Relaxed point defects in MgMoN2 (P63/mmc)

Each is one defect in a periodic cell, named by the atoms that it adds and removes. Nearby atoms may have rearranged, and its site needn't be the most stable one. Unless it was free, the lattice is the bulk crystal's, which may come from another functional.

Li in place of one Mg atom (LiMg45Mo46N92, charge -1), loosely relaxed in r2SCAN:
184
Lattice="10.1824 7.5585 0 -1.4546 7.5585 10.5266 7.2732 -2.5195 10.5266" pbc="T T T"
N 5.816 3.36 1.339
N 7.274 5.879 1.34
N 1.462 0.844 1.364
Mo -0.001 1.673 2.63
Mo 2.908 1.679 2.64
Mo 4.363 4.197 2.633
Mo 7.274 4.2 2.632
Mo 8.732 6.721 2.63
Mo 11.631 6.721 2.63
N 1.454 0.84 3.93
N 4.366 0.837 3.928
N 2.908 3.363 3.928
N 5.817 3.36 3.925
N 4.362 5.878 3.925
N 7.272 5.878 3.925
N 10.182 5.879 3.931
N 8.728 8.398 3.93
Mg 2.908 -0.001 5.264
Mg 1.452 2.518 5.263
Mg 4.361 2.519 5.263
Mg 7.272 2.519 5.264
Mg 2.908 5.039 5.265
Mg 5.818 5.039 5.263
Mg 8.727 5.04 5.263
Mg 11.637 5.041 5.263
Mg 4.364 7.558 5.264
Mg 7.274 7.557 5.263
Mg 10.182 7.559 5.264
Mg 8.729 10.078 5.264
N 4.363 -0.84 6.604
N 2.907 1.679 6.604
N 5.815 1.681 6.6
N 8.731 1.681 6.599
N 1.454 4.195 6.6
N 4.364 4.198 6.604
N 7.273 4.2 6.604
N 10.183 4.2 6.604
N 2.913 6.721 6.599
N 5.82 6.718 6.605
N 8.728 6.719 6.606
N 11.636 6.719 6.605
N 7.274 9.237 6.604
N 10.182 9.237 6.606
N 8.729 11.757 6.604
Mo 4.364 0.838 7.896
Mo 7.273 0.839 7.888
Mo 2.907 3.361 7.896
Mo 5.82 3.357 7.895
Mo 8.727 3.357 7.895
Mo 11.639 3.359 7.895
Mo 1.455 5.88 7.887
Mo 4.361 5.879 7.895
Mo 7.274 5.88 7.897
Mo 10.183 5.879 7.898
Mo 13.092 5.879 7.897
Mo 2.908 8.398 7.896
Mo 5.818 8.4 7.897
Mo 8.728 8.4 7.898
Mo 11.637 8.399 7.898
Mo 7.274 10.92 7.896
Mo 10.182 10.919 7.896
N 7.274 -0.831 9.164
N 5.818 1.675 9.186
N 8.728 1.674 9.186
N 1.45 4.202 9.187
N 4.362 4.198 9.188
N 7.273 4.198 9.189
N 10.184 4.197 9.189
N 13.096 4.201 9.187
N 0.009 6.714 9.162
N 2.906 6.721 9.186
N 5.817 6.719 9.189
N 8.728 6.719 9.191
N 11.637 6.719 9.191
N 14.548 6.717 9.188
N 4.364 9.241 9.189
N 7.274 9.239 9.19
N 10.181 9.239 9.191
N 13.09 9.238 9.19
N 5.823 11.76 9.186
N 8.728 11.761 9.188
Li 7.273 -2.506 10.532
Mg 5.841 -0.041 10.527
Mg 8.705 -0.041 10.527
Mg 4.367 2.512 10.526
Mg 7.273 2.508 10.525
Mg 10.18 2.51 10.526
Mg 13.1 2.523 10.525
Mg 2.901 5.043 10.524
Mg 5.816 5.037 10.526
Mg 8.729 5.036 10.527
Mg 11.647 5.037 10.527
Mg 14.594 5.038 10.527
Mg 1.406 7.559 10.527
Mg 4.354 7.561 10.527
Mg 7.271 7.561 10.528
Mg 10.184 7.56 10.529
Mg 13.1 7.554 10.53
Mg 2.901 10.074 10.529
Mg 5.822 10.088 10.528
Mg 8.727 10.09 10.53
Mg 11.633 10.086 10.528
Mg 7.298 12.641 10.527
Mg 10.158 12.64 10.527
N 7.273 0.837 11.866
N 10.178 0.837 11.868
N 2.911 3.36 11.865
N 5.82 3.359 11.863
N 8.727 3.358 11.864
N 11.637 3.357 11.865
N 1.453 5.88 11.866
N 4.363 5.878 11.863
N 7.273 5.878 11.863
N 10.184 5.878 11.865
N 13.096 5.876 11.868
N 15.993 5.883 11.891
N 2.905 8.397 11.868
N 5.817 8.4 11.865
N 8.728 8.4 11.865
N 11.639 8.399 11.866
N 14.551 8.396 11.868
N 7.273 10.923 11.869
N 10.182 10.923 11.868
N 8.727 13.427 11.892
Mo 5.819 1.678 13.158
Mo 8.727 1.678 13.158
Mo 4.364 4.199 13.156
Mo 7.273 4.198 13.156
Mo 10.183 4.198 13.158
Mo 13.093 4.199 13.159
Mo 2.908 6.719 13.158
Mo 5.817 6.719 13.156
Mo 8.727 6.717 13.157
Mo 11.64 6.718 13.159
Mo 14.547 6.718 13.167
Mo 4.361 9.238 13.159
Mo 7.274 9.24 13.159
Mo 10.181 9.241 13.159
Mo 13.093 9.237 13.159
Mo 8.728 11.758 13.168
Mo 11.637 11.759 13.158
N 5.819 3.361 14.449
N 4.365 5.878 14.449
N 7.272 5.879 14.448
N 10.182 5.879 14.45
N 13.093 10.918 14.45
N 7.272 0.84 14.451
N 8.727 3.361 14.45
N 13.088 5.877 14.455
N 5.818 8.398 14.45
N 8.727 8.397 14.45
N 11.637 8.399 14.45
N 14.547 8.403 14.454
N 7.269 10.916 14.455
N 10.186 10.916 14.455
N 11.638 13.438 14.451
Mg 7.272 2.519 15.79
Mg 5.818 5.039 15.791
Mg 8.726 5.04 15.791
Mg 4.363 7.556 15.792
Mg 7.273 7.557 15.791
Mg 10.183 7.558 15.791
Mg 13.093 7.558 15.79
Mg 8.729 10.078 15.79
Mg 11.639 10.079 15.791
Mg 14.549 10.079 15.791
Mg 13.093 12.599 15.79
N 7.273 4.199 17.124
N 5.819 6.718 17.124
N 8.729 6.719 17.129
N 11.639 6.719 17.13
N 10.183 9.238 17.129
N 13.093 9.234 17.126
N 11.634 11.76 17.127
N 14.547 11.758 17.124
Mo 4.369 5.876 18.425
Mo 7.268 5.876 18.424
Mo 8.727 8.397 18.422
Mo 11.638 8.4 18.422
Mo 13.092 10.918 18.414
Mo 16.002 10.925 18.425
N 8.727 6.718 19.714
N 10.185 9.238 19.715
N 14.538 11.753 19.689

C in place of one N atom (CMg46Mo46N91, charge -1), loosely relaxed in r2SCAN:
184
Lattice="10.1824 7.5585 0 -1.4546 7.5585 10.5266 7.2732 -2.5195 10.5266" pbc="T T T"
N 1.457 0.838 1.337
N 5.819 3.359 1.342
N 7.271 5.877 1.34
Mo 0 1.68 2.628
Mo 2.911 1.68 2.63
Mo 4.362 4.198 2.634
Mo 7.274 4.2 2.635
Mo 8.728 6.716 2.63
Mo 11.638 6.716 2.63
N 1.461 0.836 3.91
N 4.363 0.839 3.925
N 2.908 3.358 3.923
N 5.817 3.36 3.927
N 4.363 5.877 3.927
N 7.272 5.88 3.925
N 10.183 5.88 3.923
N 8.722 8.394 3.911
Mg 2.901 0.005 5.277
Mg 1.451 2.517 5.273
Mg 4.361 2.519 5.271
Mg 7.272 2.52 5.269
Mg 2.908 5.036 5.271
Mg 5.821 5.041 5.271
Mg 8.729 5.043 5.27
Mg 11.636 5.043 5.27
Mg 4.368 7.558 5.27
Mg 7.282 7.563 5.278
Mg 10.183 7.564 5.273
Mg 8.732 10.075 5.274
N 4.364 -0.841 6.606
N 2.924 1.681 6.606
N 5.823 1.679 6.604
N 8.728 1.677 6.603
N 1.464 4.21 6.607
N 4.37 4.202 6.604
N 7.276 4.196 6.604
N 10.182 4.193 6.604
N 2.913 6.721 6.605
N 5.821 6.719 6.607
N 8.724 6.706 6.607
N 11.643 6.705 6.606
N 7.26 9.24 6.607
C 10.183 9.238 6.642
N 8.719 11.769 6.607
Mo 4.366 0.841 7.901
Mo 7.274 0.839 7.897
Mo 2.916 3.362 7.899
Mo 5.822 3.359 7.897
Mo 8.728 3.356 7.897
Mo 11.636 3.357 7.897
Mo 1.456 5.881 7.901
Mo 4.368 5.881 7.898
Mo 7.274 5.877 7.901
Mo 10.183 5.873 7.898
Mo 13.091 5.876 7.901
Mo 2.909 8.399 7.898
Mo 5.817 8.4 7.901
Mo 8.729 8.399 7.904
Mo 11.637 8.398 7.904
Mo 7.268 10.92 7.899
Mo 10.182 10.918 7.904
N 7.273 -0.84 9.19
N 5.823 1.68 9.191
N 8.728 1.677 9.19
N 1.47 4.205 9.196
N 4.371 4.202 9.191
N 7.275 4.195 9.192
N 10.182 4.191 9.191
N 13.09 4.194 9.192
N 0 6.723 9.192
N 2.913 6.722 9.192
N 5.818 6.718 9.194
N 8.731 6.704 9.196
N 11.634 6.703 9.196
N 14.548 6.717 9.192
N 4.36 9.24 9.192
N 7.261 9.248 9.197
N 10.183 9.238 9.21
N 13.104 9.248 9.196
N 5.812 11.76 9.191
N 8.713 11.764 9.196
Mg 5.817 -0.001 10.525
Mg 8.726 -0.002 10.526
Mg 4.364 2.521 10.525
Mg 7.273 2.519 10.525
Mg 10.182 2.518 10.526
Mg 13.09 2.519 10.526
Mg 2.912 5.038 10.525
Mg 5.821 5.041 10.526
Mg 8.729 5.039 10.526
Mg 11.635 5.038 10.526
Mg 14.543 5.039 10.525
Mg 1.456 7.556 10.525
Mg 4.366 7.559 10.527
Mg 7.278 7.561 10.52
Mg 10.183 7.557 10.522
Mg 13.087 7.56 10.519
Mg 2.91 10.077 10.527
Mg 5.819 10.079 10.526
Mg 8.727 10.078 10.522
Mg 11.638 10.079 10.522
Mg 7.272 12.596 10.525
Mg 10.183 12.592 10.519
Mg 8.727 15.115 10.525
N 7.273 0.842 11.863
N 10.184 0.84 11.864
N 2.909 3.359 11.872
N 5.819 3.361 11.867
N 8.727 3.361 11.867
N 11.636 3.359 11.868
N 1.456 5.877 11.867
N 4.365 5.878 11.87
N 7.273 5.88 11.87
N 10.182 5.879 11.872
N 13.09 5.878 11.868
N 15.999 5.877 11.864
N 2.911 8.397 11.867
N 5.819 8.398 11.87
N 8.728 8.397 11.872
N 11.637 8.398 11.872
N 14.544 8.398 11.866
N 7.274 10.916 11.872
N 10.182 10.917 11.872
N 8.729 13.435 11.866
Mo 5.816 1.68 13.157
Mo 8.73 1.68 13.157
Mo 4.365 4.197 13.162
Mo 7.273 4.2 13.161
Mo 10.181 4.197 13.162
Mo 13.091 4.199 13.161
Mo 2.91 6.718 13.161
Mo 5.819 6.718 13.162
Mo 8.728 6.718 13.163
Mo 11.638 6.718 13.162
Mo 14.544 6.719 13.157
Mo 4.363 9.238 13.161
Mo 7.274 9.237 13.162
Mo 10.182 9.237 13.162
Mo 13.093 9.236 13.161
Mo 8.728 11.759 13.161
Mo 11.636 11.758 13.161
N 7.273 0.847 14.438
N 5.82 3.359 14.452
N 8.726 3.358 14.452
N 4.364 5.879 14.454
N 7.273 5.878 14.455
N 10.182 5.877 14.454
N 13.092 5.877 14.452
N 5.817 8.398 14.454
N 8.727 8.398 14.455
N 11.638 8.398 14.455
N 14.547 8.397 14.45
N 7.273 10.919 14.455
N 10.182 10.919 14.454
N 13.092 10.918 14.454
N 11.638 13.439 14.452
Mg 7.273 2.51 15.805
Mg 5.818 5.035 15.797
Mg 8.728 5.035 15.797
Mg 4.36 7.558 15.797
Mg 7.272 7.557 15.795
Mg 10.183 7.556 15.795
Mg 13.096 7.557 15.797
Mg 8.728 10.078 15.795
Mg 11.637 10.078 15.795
Mg 14.548 10.076 15.797
Mg 13.089 12.599 15.797
N 7.273 4.201 17.133
N 5.818 6.718 17.131
N 8.727 6.718 17.13
N 11.635 6.719 17.131
N 10.181 9.236 17.13
N 13.087 9.24 17.131
N 11.635 11.754 17.13
N 14.543 11.759 17.131
Mo 4.362 5.879 18.424
Mo 7.273 5.879 18.424
Mo 8.727 8.397 18.423
Mo 11.635 8.398 18.424
Mo 13.089 10.918 18.424
Mo 15.999 10.919 18.428
N 8.727 6.719 19.717
N 10.18 9.236 19.717
N 14.542 11.76 19.718

Nb in place of one Mo atom (Mg46Mo45N92Nb, charge -1), loosely relaxed in r2SCAN:
184
Lattice="10.1824 7.5585 0 -1.4546 7.5585 10.5266 7.2732 -2.5195 10.5266" pbc="T T T"
Mg 10.182 7.561 0.017
N 1.487 0.821 1.318
N 5.818 3.357 1.338
N 7.261 5.868 1.337
Nb -0.002 1.678 2.632
Mo 2.924 1.679 2.632
Mo 4.363 4.199 2.632
Mo 7.27 4.196 2.632
Mo 8.718 6.705 2.632
Mo 11.645 6.706 2.632
N 1.487 0.821 3.945
N 4.378 0.837 3.926
N 2.916 3.364 3.925
N 5.818 3.358 3.926
N 4.36 5.879 3.926
N 7.261 5.868 3.926
N 10.182 5.868 3.924
N 8.693 8.378 3.946
Mg 1.452 2.518 5.247
Mg 10.182 7.561 5.247
Mg 8.729 10.076 5.247
Mg 2.911 -0.001 5.258
Mg 4.36 2.518 5.258
Mg 7.272 2.521 5.261
Mg 2.905 5.038 5.259
Mg 5.815 5.038 5.261
Mg 8.726 5.042 5.258
Mg 11.637 5.042 5.258
Mg 7.269 7.557 5.258
N 4.363 -0.839 6.602
N 2.91 1.682 6.606
N 5.818 1.68 6.602
N 8.728 1.68 6.601
N 1.456 4.2 6.606
N 4.364 4.198 6.603
N 7.273 4.2 6.604
N 10.181 4.2 6.603
N 2.909 6.719 6.604
N 5.818 6.72 6.604
N 8.729 6.718 6.606
N 11.636 6.717 6.606
N 7.272 9.241 6.606
N 10.182 9.239 6.607
N 8.725 11.758 6.606
Mo 4.361 0.841 7.894
Mo 7.273 0.842 7.895
Mo 2.908 3.36 7.896
Mo 5.818 3.357 7.895
Mo 8.727 3.358 7.895
Mo 11.633 3.358 7.894
Mo 1.452 5.879 7.895
Mo 4.362 5.877 7.895
Mo 7.274 5.883 7.894
Mo 10.181 5.88 7.896
Mo 13.091 5.882 7.895
Mo 2.906 8.4 7.895
Mo 5.821 8.4 7.895
Mo 8.726 8.399 7.895
Mo 11.637 8.399 7.895
Mo 7.272 10.919 7.896
Mo 10.181 10.92 7.895
N 7.272 -0.838 9.184
N 5.816 1.679 9.184
N 8.729 1.681 9.184
N 1.454 4.2 9.188
N 4.364 4.198 9.188
N 7.272 4.2 9.186
N 10.181 4.2 9.187
N 13.09 4.199 9.185
N -0.002 6.718 9.183
N 2.908 6.72 9.187
N 5.817 6.719 9.187
N 8.727 6.719 9.189
N 11.636 6.719 9.187
N 14.545 6.72 9.183
N 4.364 9.238 9.186
N 7.272 9.239 9.189
N 10.181 9.239 9.187
N 13.091 9.239 9.189
N 5.818 11.758 9.187
N 8.726 11.758 9.188
Mg 5.819 -0.002 10.544
Mg 8.725 -0.001 10.544
Mg 4.367 2.518 10.532
Mg 7.272 2.522 10.531
Mg 10.178 2.518 10.531
Mg 13.088 2.518 10.529
Mg 2.911 5.038 10.53
Mg 5.818 5.041 10.529
Mg 8.727 5.041 10.528
Mg 11.634 5.038 10.529
Mg 14.542 5.037 10.531
Mg 1.456 7.558 10.532
Mg 4.365 7.559 10.529
Mg 7.273 7.561 10.528
Mg 10.183 7.56 10.528
Mg 13.093 7.557 10.531
Mg 2.907 10.076 10.532
Mg 5.817 10.08 10.53
Mg 8.728 10.08 10.529
Mg 11.638 10.079 10.529
Mg 7.272 12.6 10.532
Mg 10.182 12.601 10.532
N 7.272 0.878 11.845
N 15.966 5.858 11.844
N 10.189 0.844 11.866
N 2.911 3.36 11.864
N 5.815 3.374 11.864
N 8.729 3.374 11.863
N 11.633 3.359 11.864
N 1.465 5.869 11.864
N 4.368 5.881 11.864
N 7.273 5.885 11.864
N 10.179 5.882 11.864
N 13.076 5.876 11.863
N 2.923 8.395 11.864
N 5.821 8.399 11.864
N 8.728 8.4 11.864
N 11.634 8.399 11.864
N 14.537 8.403 11.866
N 7.272 10.915 11.865
N 10.183 10.916 11.865
N 8.727 13.427 11.866
Mo 5.811 1.692 13.159
Mo 8.734 1.694 13.159
Mo 4.365 4.203 13.158
Mo 7.273 4.206 13.158
Mo 10.181 4.202 13.158
Mo 13.085 4.197 13.158
Mo 2.914 6.716 13.158
Mo 5.82 6.721 13.159
Mo 8.727 6.722 13.158
Mo 11.632 6.719 13.158
Mo 14.53 6.716 13.159
Mo 4.367 9.237 13.158
Mo 7.273 9.238 13.158
Mo 10.183 9.239 13.158
Mo 13.09 9.24 13.158
Mo 8.728 11.755 13.158
Mo 11.64 11.755 13.158
N 7.272 0.878 14.472
N 5.815 3.374 14.453
N 8.73 3.374 14.454
N 4.367 5.881 14.453
N 7.273 5.885 14.453
N 10.178 5.883 14.452
N 13.075 5.876 14.453
N 5.821 8.399 14.453
N 8.727 8.4 14.452
N 11.634 8.4 14.452
N 14.536 8.403 14.451
N 7.272 10.915 14.452
N 10.183 10.916 14.452
N 13.092 10.918 14.452
N 11.646 13.427 14.453
Mg 7.272 2.522 15.785
Mg 5.819 5.041 15.788
Mg 8.727 5.041 15.788
Mg 11.634 5.038 15.787
Mg 4.365 7.559 15.788
Mg 7.273 7.56 15.788
Mg 10.183 7.56 15.787
Mg 13.092 7.557 15.785
Mg 8.728 10.08 15.788
Mg 11.638 10.079 15.787
Mg 14.548 10.076 15.784
Mg 13.093 12.596 15.788
N 7.273 4.2 17.129
N 5.818 6.72 17.129
N 8.728 6.72 17.127
N 11.637 6.718 17.13
N 10.182 9.238 17.129
N 13.091 9.238 17.13
N 11.636 11.757 17.131
N 14.546 11.757 17.129
Mo 4.364 5.878 18.422
Mo 7.274 5.882 18.422
Mo 8.726 8.4 18.421
Mo 11.636 8.398 18.421
Mo 13.093 10.919 18.422
Mo 16.001 10.916 18.421
N 8.729 6.722 19.711
N 10.182 9.238 19.713
N 14.547 11.756 19.711
